Relaxed structures from a DFT study of an adlayer of SiH on Co/Si-terminated CoSi(100)

They can include metastable forms and reference structures, such as a clean host or a free molecule. Learned potentials proposed many of the starting structures, and made any amorphous part.

A slab (Co48HSi49), relaxed in rev-vdW-DF2 with the first 48 atoms held:
98
Lattice="12.4992 0 0 -3.1248 9.3744 0 0 0 25" pbc="T T F"
Co 0 2.219 6
Co 6.25 2.219 6
Co 3.125 5.344 6
Co 9.374 5.344 6
Co 0 8.469 6
Co 6.25 8.469 6
Si 0.983 0 6.055
Si 7.232 0 6.055
Si 4.107 3.125 6.055
Si 10.357 3.125 6.055
Si 0.983 6.25 6.055
Si 7.232 6.25 6.055
Si 4.687 0.58 6.874
Si 10.937 0.58 6.874
Co 2.468 1.562 6.929
Co 8.718 1.562 6.929
Si 1.562 3.704 6.874
Si 7.812 3.704 6.874
Co -0.657 4.687 6.929
Co 5.593 4.687 6.929
Si -1.562 6.829 6.874
Si 4.687 6.829 6.874
Co 2.468 7.812 6.929
Co 8.718 7.812 6.929
Co 4.687 2.468 8.21
Co 10.937 2.468 8.21
Co 1.562 5.593 8.21
Co 7.812 5.593 8.21
Co -1.562 8.718 8.21
Co 4.687 8.718 8.21
Si 0.58 1.562 8.264
Si 6.829 1.562 8.264
Si 3.704 4.687 8.264
Si 9.954 4.687 8.264
Si 0.58 7.812 8.264
Si 6.829 7.812 8.264
Co 5.344 0 9.139
Co 11.594 0 9.139
Si 3.125 0.983 9.084
Si 9.374 0.983 9.084
Co 2.219 3.125 9.139
Co 8.469 3.125 9.139
Si 0 4.107 9.084
Si 6.25 4.107 9.084
Co -0.906 6.25 9.139
Co 5.344 6.25 9.139
Si 3.125 7.232 9.084
Si 9.374 7.232 9.084
Co 0.01 2.215 10.422
Co 6.269 2.221 10.419
Co 3.139 5.349 10.422
Co 9.383 5.338 10.426
Co 0.013 8.468 10.424
Co 6.26 8.469 10.425
Si 7.235 0.006 10.493
Si 4.106 3.133 10.486
Si 10.36 3.125 10.496
Si 7.228 6.249 10.496
Si 0.985 6.251 10.489
Si -2.143 9.373 10.494
Si 4.695 0.56 11.303
Si 10.944 0.574 11.301
Co 2.486 1.538 11.339
Co 8.744 1.541 11.31
Si 1.578 3.698 11.296
Si 7.812 3.697 11.311
Co -0.633 4.655 11.317
Co 5.594 4.67 11.327
Si -1.555 6.805 11.301
Si 4.693 6.837 11.303
Co 2.482 7.798 11.312
Co 8.73 7.785 11.308
Co 4.786 2.461 12.588
Co 10.999 2.496 12.62
Co 1.601 5.616 12.602
Co 7.854 5.617 12.61
Co -1.536 8.704 12.606
Co 4.728 8.75 12.619
Si 6.89 1.544 12.849
Si 0.616 1.555 12.842
Si 9.981 4.672 12.837
Si 3.721 4.74 12.858
Si 0.626 7.769 12.851
Si 6.862 7.808 12.852
Co 2.275 3.08 13.433
Co 8.466 3.079 13.414
Co -0.908 6.18 13.412
Co 5.326 6.228 13.413
Co 8.469 9.33 13.397
Co 2.184 9.364 13.444
Si 3.131 0.814 13.48
Si 9.48 0.956 13.475
Si 0.122 4.066 13.487
Si 6.335 4.084 13.503
Si 3.204 7.232 13.494
Si 9.457 7.183 13.468
Si 4.047 2.613 14.705
H 4.771 2.573 16.018

A slab (Co48HSi49), relaxed in rev-vdW-DF2 with the first 48 atoms held:
98
Lattice="12.4992 0 0 -3.1248 9.3744 0 0 0 25" pbc="T T F"
Co 0 2.219 6
Co 6.25 2.219 6
Co 3.125 5.344 6
Co 9.374 5.344 6
Co 0 8.469 6
Co 6.25 8.469 6
Si 0.983 0 6.055
Si 7.232 0 6.055
Si 4.107 3.125 6.055
Si 10.357 3.125 6.055
Si 0.983 6.25 6.055
Si 7.232 6.25 6.055
Si 4.687 0.58 6.874
Si 10.937 0.58 6.874
Co 2.468 1.562 6.929
Co 8.718 1.562 6.929
Si 1.562 3.704 6.874
Si 7.812 3.704 6.874
Co -0.657 4.687 6.929
Co 5.593 4.687 6.929
Si -1.562 6.829 6.874
Si 4.687 6.829 6.874
Co 2.468 7.812 6.929
Co 8.718 7.812 6.929
Co 4.687 2.468 8.21
Co 10.937 2.468 8.21
Co 1.562 5.593 8.21
Co 7.812 5.593 8.21
Co -1.562 8.718 8.21
Co 4.687 8.718 8.21
Si 0.58 1.562 8.264
Si 6.829 1.562 8.264
Si 3.704 4.687 8.264
Si 9.954 4.687 8.264
Si 0.58 7.812 8.264
Si 6.829 7.812 8.264
Co 5.344 0 9.139
Co 11.594 0 9.139
Si 3.125 0.983 9.084
Si 9.374 0.983 9.084
Co 2.219 3.125 9.139
Co 8.469 3.125 9.139
Si 0 4.107 9.084
Si 6.25 4.107 9.084
Co -0.906 6.25 9.139
Co 5.344 6.25 9.139
Si 3.125 7.232 9.084
Si 9.374 7.232 9.084
Co 0.008 2.213 10.426
Co 6.263 2.224 10.422
Co 3.137 5.343 10.424
Co 9.385 5.344 10.425
Co 0.01 8.465 10.422
Co 6.269 8.47 10.419
Si 0.985 0 10.497
Si 7.231 0.008 10.486
Si 4.109 3.126 10.489
Si 10.352 3.124 10.496
Si 0.982 6.248 10.494
Si 7.235 6.255 10.492
Si 4.702 0.573 11.296
Si 10.936 0.572 11.311
Co 2.492 1.53 11.317
Co 8.718 1.545 11.327
Si 1.569 3.68 11.301
Si 7.818 3.712 11.303
Co -0.644 4.66 11.308
Co 5.606 4.673 11.313
Si -1.555 6.823 11.301
Si 4.695 6.809 11.303
Co 2.486 7.788 11.339
Co 8.744 7.79 11.31
Co 4.726 2.491 12.602
Co 10.978 2.492 12.61
Co 1.588 5.579 12.605
Co 7.852 5.626 12.619
Co -1.501 8.745 12.62
Co 4.786 8.709 12.587
Si 0.606 1.546 12.838
Si 0.616 7.804 12.842
Si 6.89 7.793 12.848
Si 6.845 1.615 12.857
Si 3.75 4.643 12.85
Si 9.986 4.683 12.852
Co 2.217 3.054 13.412
Co 8.45 3.103 13.412
Co -0.906 6.204 13.396
Co 5.308 6.24 13.445
Co 2.277 9.329 13.434
Co 8.465 9.329 13.413
Si 3.247 0.941 13.488
Si 9.458 0.959 13.503
Si 0.082 4.058 13.468
Si 6.329 4.107 13.494
Si 3.129 7.062 13.479
Si 9.479 7.206 13.475
Si 4.048 8.855 14.706
H 4.771 8.823 16.02

A slab (Co48HSi49), relaxed in rev-vdW-DF2 with the first 48 atoms held:
98
Lattice="12.4992 0 0 -3.1248 9.3744 0 0 0 25" pbc="T T F"
Co 0 2.219 6
Co 6.25 2.219 6
Co 3.125 5.344 6
Co 9.374 5.344 6
Co 0 8.469 6
Co 6.25 8.469 6
Si 0.983 0 6.055
Si 7.232 0 6.055
Si 4.107 3.125 6.055
Si 10.357 3.125 6.055
Si 0.983 6.25 6.055
Si 7.232 6.25 6.055
Si 4.687 0.58 6.874
Si 10.937 0.58 6.874
Co 2.468 1.562 6.929
Co 8.718 1.562 6.929
Si 1.562 3.704 6.874
Si 7.812 3.704 6.874
Co -0.657 4.687 6.929
Co 5.593 4.687 6.929
Si -1.562 6.829 6.874
Si 4.687 6.829 6.874
Co 2.468 7.812 6.929
Co 8.718 7.812 6.929
Co 4.687 2.468 8.21
Co 10.937 2.468 8.21
Co 1.562 5.593 8.21
Co 7.812 5.593 8.21
Co -1.562 8.718 8.21
Co 4.687 8.718 8.21
Si 0.58 1.562 8.264
Si 6.829 1.562 8.264
Si 3.704 4.687 8.264
Si 9.954 4.687 8.264
Si 0.58 7.812 8.264
Si 6.829 7.812 8.264
Co 5.344 0 9.139
Co 11.594 0 9.139
Si 3.125 0.983 9.084
Si 9.374 0.983 9.084
Co 2.219 3.125 9.139
Co 8.469 3.125 9.139
Si 0 4.107 9.084
Si 6.25 4.107 9.084
Co -0.906 6.25 9.139
Co 5.344 6.25 9.139
Si 3.125 7.232 9.084
Si 9.374 7.232 9.084
Co 0.019 2.221 10.419
Co 6.26 2.215 10.422
Co 3.134 5.338 10.426
Co 9.388 5.349 10.422
Co 0.011 8.469 10.425
Co 6.262 8.468 10.424
Si 0.985 0.006 10.493
Si 4.11 3.125 10.496
Si 10.356 3.133 10.486
Si 0.978 6.249 10.496
Si 7.234 6.251 10.488
Si 4.107 9.373 10.494
Si 4.695 0.574 11.301
Si 10.945 0.561 11.303
Co 2.494 1.541 11.31
Co 8.736 1.538 11.339
Si 1.562 3.697 11.311
Si 7.827 3.698 11.296
Co -0.656 4.67 11.327
Co 5.616 4.655 11.316
Si -1.556 6.838 11.303
Si 4.694 6.806 11.301
Co 2.481 7.785 11.308
Co 8.731 7.798 11.312
Co 4.749 2.496 12.62
Co 11.036 2.461 12.588
Co 1.604 5.617 12.61
Co 7.851 5.616 12.602
Co 4.714 8.704 12.606
Co -1.522 8.75 12.619
Si 0.641 1.543 12.849
Si 6.866 1.555 12.843
Si 3.731 4.672 12.838
Si 9.97 4.741 12.856
Si 0.612 7.808 12.852
Si 6.875 7.769 12.851
Co 2.216 3.079 13.414
Co 8.525 3.081 13.433
Co -0.924 6.228 13.413
Co 5.342 6.18 13.412
Co 2.219 9.33 13.396
Co 8.434 9.364 13.445
Si 9.381 0.814 13.48
Si 3.23 0.956 13.475
Si 0.085 4.084 13.503
Si 6.372 4.066 13.487
Si 3.207 7.183 13.468
Si 9.454 7.233 13.494
Si 10.296 2.614 14.704
H 11.02 2.573 16.018

A slab (Co48HSi49), relaxed in rev-vdW-DF2 with the first 48 atoms held:
98
Lattice="12.4992 0 0 -3.1248 9.3744 0 0 0 25" pbc="T T F"
Co 0 2.219 6
Co 6.25 2.219 6
Co 3.125 5.344 6
Co 9.374 5.344 6
Co 0 8.469 6
Co 6.25 8.469 6
Si 0.983 0 6.055
Si 7.232 0 6.055
Si 4.107 3.125 6.055
Si 10.357 3.125 6.055
Si 0.983 6.25 6.055
Si 7.232 6.25 6.055
Si 4.687 0.58 6.874
Si 10.937 0.58 6.874
Co 2.468 1.562 6.929
Co 8.718 1.562 6.929
Si 1.562 3.704 6.874
Si 7.812 3.704 6.874
Co -0.657 4.687 6.929
Co 5.593 4.687 6.929
Si -1.562 6.829 6.874
Si 4.687 6.829 6.874
Co 2.468 7.812 6.929
Co 8.718 7.812 6.929
Co 4.687 2.468 8.21
Co 10.937 2.468 8.21
Co 1.562 5.593 8.21
Co 7.812 5.593 8.21
Co -1.562 8.718 8.21
Co 4.687 8.718 8.21
Si 0.58 1.562 8.264
Si 6.829 1.562 8.264
Si 3.704 4.687 8.264
Si 9.954 4.687 8.264
Si 0.58 7.812 8.264
Si 6.829 7.812 8.264
Co 5.344 0 9.139
Co 11.594 0 9.139
Si 3.125 0.983 9.084
Si 9.374 0.983 9.084
Co 2.219 3.125 9.139
Co 8.469 3.125 9.139
Si 0 4.107 9.084
Si 6.25 4.107 9.084
Co -0.906 6.25 9.139
Co 5.344 6.25 9.139
Si 3.125 7.232 9.084
Si 9.374 7.232 9.084
Co 0.012 2.215 10.423
Co 6.261 2.226 10.43
Co 3.137 5.338 10.416
Co 9.384 5.34 10.423
Co 0.017 8.466 10.429
Co 6.26 8.472 10.433
Si 0.987 0.001 10.493
Si 7.23 0.011 10.475
Si 4.111 3.122 10.497
Si 10.357 3.126 10.492
Si 0.983 6.247 10.49
Si 7.231 6.252 10.495
Si 4.707 0.564 11.316
Si 10.944 0.574 11.305
Co 2.498 1.528 11.317
Co 8.733 1.542 11.317
Si 1.573 3.677 11.299
Si 7.814 3.701 11.309
Co -0.639 4.66 11.31
Co 5.598 4.683 11.331
Si -1.558 6.818 11.301
Si 4.687 6.826 11.306
Co 2.491 7.784 11.321
Co 8.746 7.785 11.303
Co 4.741 2.488 12.62
Co 10.988 2.494 12.606
Co 1.587 5.577 12.601
Co 7.853 5.609 12.615
Co -1.513 8.74 12.611
Co 4.749 8.747 12.61
Si 0.615 1.548 12.845
Si 6.861 1.574 12.84
Si 3.747 4.658 12.844
Si 9.984 4.676 12.841
Si 0.596 7.811 12.84
Si 6.908 7.786 12.845
Co 2.225 3.062 13.406
Co 8.459 3.084 13.414
Co -0.913 6.198 13.401
Co 2.25 9.308 13.433
Co 8.466 9.327 13.403
Si 3.243 0.936 13.487
Si 9.477 0.955 13.492
Si 0.088 4.055 13.472
Si 6.336 4.092 13.515
Co 5.357 6.235 13.458
Si 3.048 7.1 13.485
Si 9.474 7.203 13.479
Si 4.8 7.976 14.724
H 4.889 8.608 16.078

A slab (Co48HSi49), relaxed in rev-vdW-DF2 with the first 48 atoms held:
98
Lattice="12.4992 0 0 -3.1248 9.3744 0 0 0 25" pbc="T T F"
Co 0 2.219 6
Co 6.25 2.219 6
Co 3.125 5.344 6
Co 9.374 5.344 6
Co 0 8.469 6
Co 6.25 8.469 6
Si 0.983 0 6.055
Si 7.232 0 6.055
Si 4.107 3.125 6.055
Si 10.357 3.125 6.055
Si 0.983 6.25 6.055
Si 7.232 6.25 6.055
Si 4.687 0.58 6.874
Si 10.937 0.58 6.874
Co 2.468 1.562 6.929
Co 8.718 1.562 6.929
Si 1.562 3.704 6.874
Si 7.812 3.704 6.874
Co -0.657 4.687 6.929
Co 5.593 4.687 6.929
Si -1.562 6.829 6.874
Si 4.687 6.829 6.874
Co 2.468 7.812 6.929
Co 8.718 7.812 6.929
Co 4.687 2.468 8.21
Co 10.937 2.468 8.21
Co 1.562 5.593 8.21
Co 7.812 5.593 8.21
Co -1.562 8.718 8.21
Co 4.687 8.718 8.21
Si 0.58 1.562 8.264
Si 6.829 1.562 8.264
Si 3.704 4.687 8.264
Si 9.954 4.687 8.264
Si 0.58 7.812 8.264
Si 6.829 7.812 8.264
Co 5.344 0 9.139
Co 11.594 0 9.139
Si 3.125 0.983 9.084
Si 9.374 0.983 9.084
Co 2.219 3.125 9.139
Co 8.469 3.125 9.139
Si 0 4.107 9.084
Si 6.25 4.107 9.084
Co -0.906 6.25 9.139
Co 5.344 6.25 9.139
Si 3.125 7.232 9.084
Si 9.374 7.232 9.084
Co 0.014 2.227 10.423
Co 6.259 2.212 10.428
Co 3.136 5.343 10.427
Co 9.388 5.343 10.422
Co 0.024 8.472 10.415
Co 6.262 8.466 10.424
Si 0.983 0.016 10.461
Si 4.103 3.12 10.501
Si 10.36 3.126 10.492
Si 7.229 6.244 10.496
Si 0.988 6.252 10.493
Si 4.111 9.371 10.5
Si 4.688 0.569 11.318
Si 10.963 0.564 11.316
Co 2.484 1.544 11.32
Co 8.745 1.524 11.319
Si 1.567 3.711 11.309
Si 7.822 3.675 11.304
Co -0.647 4.68 11.322
Co 5.604 4.656 11.312
Si -1.548 6.805 11.299
Si 4.699 6.822 11.306
Co 2.498 7.787 11.311
Co 8.718 7.792 11.332
Co -1.498 8.71 12.525
Co 4.721 2.482 12.62
Co 10.984 2.487 12.604
Co 1.6 5.627 12.623
Co 7.846 5.571 12.606
Co 4.763 8.746 12.63
Si 6.849 1.542 12.835
Si 0.607 1.581 12.806
Si 0.621 7.807 12.826
Si 10.008 4.642 12.876
Si 3.731 4.675 12.857
Si 6.88 7.799 12.874
Co 8.475 3.04 13.416
Co 2.189 3.092 13.413
Co 5.345 6.2 13.399
Si 9.406 7.082 13.434
Co 2.211 9.323 13.42
Si 3.181 0.936 13.547
Si 9.528 0.927 13.479
Si 6.334 4.047 13.469
Si 0.074 4.111 13.508
Co -0.943 6.261 13.471
Si 3.232 7.205 13.476
Co 8.597 9.275 13.489
Si -1.882 8.682 14.853
H 12.109 0.136 14.998

A slab (Co48H3Si51), relaxed in rev-vdW-DF2 with the first 48 atoms held:
102
Lattice="12.4992 0 0 -3.1248 9.3744 0 0 0 25" pbc="T T F"
Co 0 2.219 6
Co 6.25 2.219 6
Co 3.125 5.344 6
Co 9.374 5.344 6
Co 0 8.469 6
Co 6.25 8.469 6
Si 0.983 0 6.055
Si 7.232 0 6.055
Si 4.107 3.125 6.055
Si 10.357 3.125 6.055
Si 0.983 6.25 6.055
Si 7.232 6.25 6.055
Si 4.687 0.58 6.874
Si 10.937 0.58 6.874
Co 2.468 1.562 6.929
Co 8.718 1.562 6.929
Si 1.562 3.704 6.874
Si 7.812 3.704 6.874
Co -0.657 4.687 6.929
Co 5.593 4.687 6.929
Si -1.562 6.829 6.874
Si 4.687 6.829 6.874
Co 2.468 7.812 6.929
Co 8.718 7.812 6.929
Co 4.687 2.468 8.21
Co 10.937 2.468 8.21
Co 1.562 5.593 8.21
Co 7.812 5.593 8.21
Co -1.562 8.718 8.21
Co 4.687 8.718 8.21
Si 0.58 1.562 8.264
Si 6.829 1.562 8.264
Si 3.704 4.687 8.264
Si 9.954 4.687 8.264
Si 0.58 7.812 8.264
Si 6.829 7.812 8.264
Co 5.344 0 9.139
Co 11.594 0 9.139
Si 3.125 0.983 9.084
Si 9.374 0.983 9.084
Co 2.219 3.125 9.139
Co 8.469 3.125 9.139
Si 0 4.107 9.084
Si 6.25 4.107 9.084
Co -0.906 6.25 9.139
Co 5.344 6.25 9.139
Si 3.125 7.232 9.084
Si 9.374 7.232 9.084
Co 0.012 2.223 10.417
Co 6.261 2.227 10.437
Co 3.13 5.341 10.418
Co 9.379 5.333 10.433
Co 0.014 8.463 10.433
Co 6.238 8.462 10.403
Si 0.983 0.003 10.497
Si 7.224 0.012 10.493
Si 4.107 3.132 10.504
Si 10.354 3.122 10.502
Si 0.983 6.248 10.499
Si 7.241 6.226 10.482
Si 4.689 0.569 11.311
Si 10.94 0.591 11.272
Co 2.478 1.533 11.314
Co 8.725 1.532 11.33
Si 1.572 3.687 11.306
Si 7.82 3.69 11.326
Co -0.632 4.653 11.317
Co 5.6 4.693 11.348
Si -1.551 6.806 11.312
Si 4.68 6.827 11.291
Co 2.496 7.79 11.315
Co 8.771 7.772 11.292
Co 4.725 2.485 12.621
Co 10.976 2.466 12.612
Co 1.614 5.603 12.617
Si 6.878 7.837 12.577
Co -1.527 8.73 12.615
Co 7.881 5.609 12.671
Co 4.739 8.725 12.679
Si 0.61 1.541 12.896
Si 6.857 1.553 12.856
Si 10.008 4.642 12.856
Si 3.759 4.681 12.891
Si 0.594 7.8 12.855
Co 2.22 3.078 13.405
Co 8.445 3.082 13.449
Co -0.915 6.183 13.415
Co 2.216 9.308 13.423
Co 8.458 9.281 13.391
Si 3.21 0.942 13.476
Si 6.297 4.045 13.495
Si 0.101 4.053 13.48
Co 5.403 6.283 13.5
Si 3.161 7.154 13.458
Si 9.465 7.19 13.549
Si 9.464 0.956 13.564
Si 7.242 6.156 14.87
Si 5.253 8.113 14.89
Si 7.609 8.548 15.306
H 7.438 5.255 16.06
H 4.31 8.241 16.056
H 7.971 8.957 16.708

A slab (Co48H3Si51), relaxed in rev-vdW-DF2 with the first 48 atoms held:
102
Lattice="12.4992 0 0 -3.1248 9.3744 0 0 0 25" pbc="T T F"
Co 0 2.219 6
Co 6.25 2.219 6
Co 3.125 5.344 6
Co 9.374 5.344 6
Co 0 8.469 6
Co 6.25 8.469 6
Si 0.983 0 6.055
Si 7.232 0 6.055
Si 4.107 3.125 6.055
Si 10.357 3.125 6.055
Si 0.983 6.25 6.055
Si 7.232 6.25 6.055
Si 4.687 0.58 6.874
Si 10.937 0.58 6.874
Co 2.468 1.562 6.929
Co 8.718 1.562 6.929
Si 1.562 3.704 6.874
Si 7.812 3.704 6.874
Co -0.657 4.687 6.929
Co 5.593 4.687 6.929
Si -1.562 6.829 6.874
Si 4.687 6.829 6.874
Co 2.468 7.812 6.929
Co 8.718 7.812 6.929
Co 4.687 2.468 8.21
Co 10.937 2.468 8.21
Co 1.562 5.593 8.21
Co 7.812 5.593 8.21
Co -1.562 8.718 8.21
Co 4.687 8.718 8.21
Si 0.58 1.562 8.264
Si 6.829 1.562 8.264
Si 3.704 4.687 8.264
Si 9.954 4.687 8.264
Si 0.58 7.812 8.264
Si 6.829 7.812 8.264
Co 5.344 0 9.139
Co 11.594 0 9.139
Si 3.125 0.983 9.084
Si 9.374 0.983 9.084
Co 2.219 3.125 9.139
Co 8.469 3.125 9.139
Si 0 4.107 9.084
Si 6.25 4.107 9.084
Co -0.906 6.25 9.139
Co 5.344 6.25 9.139
Si 3.125 7.232 9.084
Si 9.374 7.232 9.084
Co -0.02 2.213 10.389
Co 6.265 2.217 10.428
Co 3.133 5.331 10.426
Co 9.385 5.346 10.42
Co 0.028 8.458 10.417
Co 6.251 8.48 10.419
Si -2.125 9.341 10.439
Si 7.236 0.006 10.5
Si 4.11 3.124 10.499
Si 10.346 3.139 10.507
Si 0.99 6.245 10.494
Si 7.223 6.267 10.498
Si 4.708 0.554 11.309
Si 10.915 0.589 11.308
Co 2.533 1.536 11.295
Co 8.739 1.56 11.337
Si 1.557 3.699 11.321
Si 7.807 3.695 11.313
Co -0.642 4.672 11.309
Si -1.578 6.81 11.299
Si 4.705 6.815 11.306
Co 2.506 7.772 11.315
Co 8.691 7.825 11.346
Co 5.595 4.657 11.354
Si 0.621 1.506 12.458
Co 4.679 2.448 12.632
Co 1.621 5.614 12.623
Co 7.905 5.601 12.598
Co -1.483 8.711 12.566
Co 4.745 8.741 12.614
Co 10.971 2.488 12.692
Si 0.645 7.795 12.832
Si 6.864 1.529 12.873
Si 3.696 4.631 12.886
Si 10.016 4.686 12.88
Si 6.872 7.9 12.914
Co 5.402 6.202 13.44
Co -0.944 6.281 13.423
Co 2.228 9.299 13.414
Co 11.658 0.08 13.539
Si 9.423 0.993 13.546
Co 2.012 3.009 13.506
Co 8.413 3.135 13.463
Si 6.217 3.923 13.494
Si 0.021 4.238 13.516
Si 3.257 7.184 13.492
Si 9.425 7.209 13.515
Si 3.207 0.909 13.558
Si -0.127 2.056 14.696
Si 7.172 5.674 14.715
Si -1.946 9.356 14.735
H -0.643 2.513 16.029
H 7.9 5.687 16.026
H -1.555 8.654 16.004

A slab (Co48H3Si51), relaxed in rev-vdW-DF2 with the first 48 atoms held:
102
Lattice="12.4992 0 0 -3.1248 9.3744 0 0 0 25" pbc="T T F"
Co 0 2.219 6
Co 6.25 2.219 6
Co 3.125 5.344 6
Co 9.374 5.344 6
Co 0 8.469 6
Co 6.25 8.469 6
Si 0.983 0 6.055
Si 7.232 0 6.055
Si 4.107 3.125 6.055
Si 10.357 3.125 6.055
Si 0.983 6.25 6.055
Si 7.232 6.25 6.055
Si 4.687 0.58 6.874
Si 10.937 0.58 6.874
Co 2.468 1.562 6.929
Co 8.718 1.562 6.929
Si 1.562 3.704 6.874
Si 7.812 3.704 6.874
Co -0.657 4.687 6.929
Co 5.593 4.687 6.929
Si -1.562 6.829 6.874
Si 4.687 6.829 6.874
Co 2.468 7.812 6.929
Co 8.718 7.812 6.929
Co 4.687 2.468 8.21
Co 10.937 2.468 8.21
Co 1.562 5.593 8.21
Co 7.812 5.593 8.21
Co -1.562 8.718 8.21
Co 4.687 8.718 8.21
Si 0.58 1.562 8.264
Si 6.829 1.562 8.264
Si 3.704 4.687 8.264
Si 9.954 4.687 8.264
Si 0.58 7.812 8.264
Si 6.829 7.812 8.264
Co 5.344 0 9.139
Co 11.594 0 9.139
Si 3.125 0.983 9.084
Si 9.374 0.983 9.084
Co 2.219 3.125 9.139
Co 8.469 3.125 9.139
Si 0 4.107 9.084
Si 6.25 4.107 9.084
Co -0.906 6.25 9.139
Co 5.344 6.25 9.139
Si 3.125 7.232 9.084
Si 9.374 7.232 9.084
Co 0.017 2.212 10.432
Co 6.227 2.223 10.386
Co 9.383 5.329 10.425
Co 3.133 5.361 10.437
Co 0.011 8.465 10.418
Co 6.258 8.456 10.437
Si 4.089 3.15 10.485
Si 10.36 3.124 10.493
Si 7.232 6.238 10.502
Si 0.979 6.262 10.512
Si 4.116 9.349 10.478
Si -2.136 9.367 10.498
Si 4.671 0.577 11.299
Si 10.971 0.559 11.286
Co 2.494 1.541 11.316
Co 8.764 1.527 11.302
Si 1.561 3.7 11.311
Si 7.832 3.696 11.313
Co -0.65 4.649 11.32
Co 5.6 4.666 11.324
Si -1.554 6.795 11.304
Si 4.68 6.834 11.324
Co 8.747 7.768 11.305
Co 2.468 7.832 11.355
Si 6.811 1.633 12.506
Co 10.967 2.475 12.621
Co 1.595 5.615 12.626
Co 7.839 5.562 12.621
Co -1.501 8.703 12.611
Co 4.694 2.494 12.662
Co 4.741 8.768 12.663
Si 0.607 1.555 12.859
Si 9.956 4.605 12.928
Si 3.711 4.716 12.866
Si 0.654 7.801 12.937
Si 6.891 7.761 12.858
Si 3.138 0.887 13.45
Co 2.212 3.064 13.424
Co -0.918 6.181 13.398
Co 5.287 6.267 13.435
Co 8.512 9.288 13.374
Co 5.438 0.074 13.54
Si 9.571 0.848 13.46
Co 8.429 2.869 13.538
Si 0.088 4.061 13.479
Si 9.471 7.145 13.467
Si 3.175 7.225 13.536
Si 6.209 4.177 13.562
Si 7.368 0.625 14.729
Si 5.086 1.914 14.879
Si 7.177 3.044 15.385
H 7.835 0.102 16.057
H 4.154 2.04 16.051
H 7.415 3.546 16.778

A slab (Co48H3Si51), relaxed in rev-vdW-DF2 with the first 48 atoms held:
102
Lattice="12.4992 0 0 -3.1248 9.3744 0 0 0 25" pbc="T T F"
Co 0 2.219 6
Co 6.25 2.219 6
Co 3.125 5.344 6
Co 9.374 5.344 6
Co 0 8.469 6
Co 6.25 8.469 6
Si 0.983 0 6.055
Si 7.232 0 6.055
Si 4.107 3.125 6.055
Si 10.357 3.125 6.055
Si 0.983 6.25 6.055
Si 7.232 6.25 6.055
Si 4.687 0.58 6.874
Si 10.937 0.58 6.874
Co 2.468 1.562 6.929
Co 8.718 1.562 6.929
Si 1.562 3.704 6.874
Si 7.812 3.704 6.874
Co -0.657 4.687 6.929
Co 5.593 4.687 6.929
Si -1.562 6.829 6.874
Si 4.687 6.829 6.874
Co 2.468 7.812 6.929
Co 8.718 7.812 6.929
Co 4.687 2.468 8.21
Co 10.937 2.468 8.21
Co 1.562 5.593 8.21
Co 7.812 5.593 8.21
Co -1.562 8.718 8.21
Co 4.687 8.718 8.21
Si 0.58 1.562 8.264
Si 6.829 1.562 8.264
Si 3.704 4.687 8.264
Si 9.954 4.687 8.264
Si 0.58 7.812 8.264
Si 6.829 7.812 8.264
Co 5.344 0 9.139
Co 11.594 0 9.139
Si 3.125 0.983 9.084
Si 9.374 0.983 9.084
Co 2.219 3.125 9.139
Co 8.469 3.125 9.139
Si 0 4.107 9.084
Si 6.25 4.107 9.084
Co -0.906 6.25 9.139
Co 5.344 6.25 9.139
Si 3.125 7.232 9.084
Si 9.374 7.232 9.084
Co 0.021 2.216 10.434
Co 6.258 2.215 10.425
Co 3.124 5.348 10.426
Co 9.383 5.343 10.421
Co 0.011 8.47 10.42
Co 6.264 8.466 10.419
Si 4.102 3.127 10.485
Si 10.366 3.128 10.491
Si 0.979 6.256 10.508
Si 7.229 6.252 10.491
Si -2.142 9.369 10.505
Si 4.114 9.367 10.475
Si 4.7 0.566 11.306
Si 10.951 0.565 11.306
Co 2.498 1.538 11.321
Co 8.76 1.54 11.294
Si 1.57 3.699 11.312
Si 7.837 3.684 11.293
Co -0.638 4.659 11.317
Co 5.581 4.683 11.318
Si -1.561 6.81 11.312
Si 4.686 6.817 11.318
Co 2.467 7.807 11.336
Co 8.735 7.772 11.328
Co 4.721 2.457 12.649
Co 10.981 2.482 12.61
Co 1.62 5.627 12.637
Co 7.857 5.558 12.607
Co -1.516 8.718 12.62
Co 4.723 8.718 12.586
Si 6.928 1.492 12.746
Si 3.719 4.708 12.847
Si 6.845 7.822 12.803
Si 0.601 1.543 12.86
Si 9.99 4.65 12.887
Si 0.638 7.804 12.912
Co 2.22 3.064 13.417
Si 6.238 3.984 13.391
Co -0.911 6.194 13.408
Co 8.449 9.314 13.413
Co 5.364 0.022 13.498
Si 3.168 0.889 13.46
Si 9.468 0.945 13.514
Co 8.471 3.009 13.47
Si 0.1 4.071 13.474
Co 5.404 6.179 13.508
Si 3.22 7.243 13.531
Si 9.451 7.17 13.523
Si 5.26 1.851 14.918
Si 7.197 5.547 14.969
H 5.587 6.375 15.062
Si 7.338 3.015 15.414
H 4.157 2.164 15.906
H 7.739 2.878 16.86
